Relaxed crystal structures

PrInTe2 (R-3m), relaxed in r2SCAN+rVV10:
{"group": "R-3m", "cell": {"a": 4.51, "c": 24.069}, "sites": [["Pr", "3a", 0, 0, 0], ["In", "3b", 0, 0, 0.5], ["Te", "6c", 0, 0, 0.256]]}

TlPrS2 (R-3m), relaxed in r2SCAN+rVV10:
{"group": "R-3m", "cell": {"a": 4.183, "c": 22.264}, "sites": [["Tl", "3a", 0, 0, 0], ["Pr", "3b", 0, 0, 0.5], ["S", "6c", 0, 0, 0.2364]]}

PrInS2 (R-3m), relaxed in r2SCAN+rVV10:
{"group": "R-3m", "cell": {"a": 4.149, "c": 22.269}, "sites": [["In", "3a", 0, 0, 0], ["Pr", "3b", 0, 0, 0.5], ["S", "6c", 0, 0, 0.2375]]}

TlPrTe2 (R-3m), relaxed in r2SCAN+rVV10:
{"group": "R-3m", "cell": {"a": 4.561, "c": 24.214}, "sites": [["Tl", "3a", 0, 0, 0], ["Pr", "3b", 0, 0, 0.5], ["Te", "6c", 0, 0, 0.2418]]}
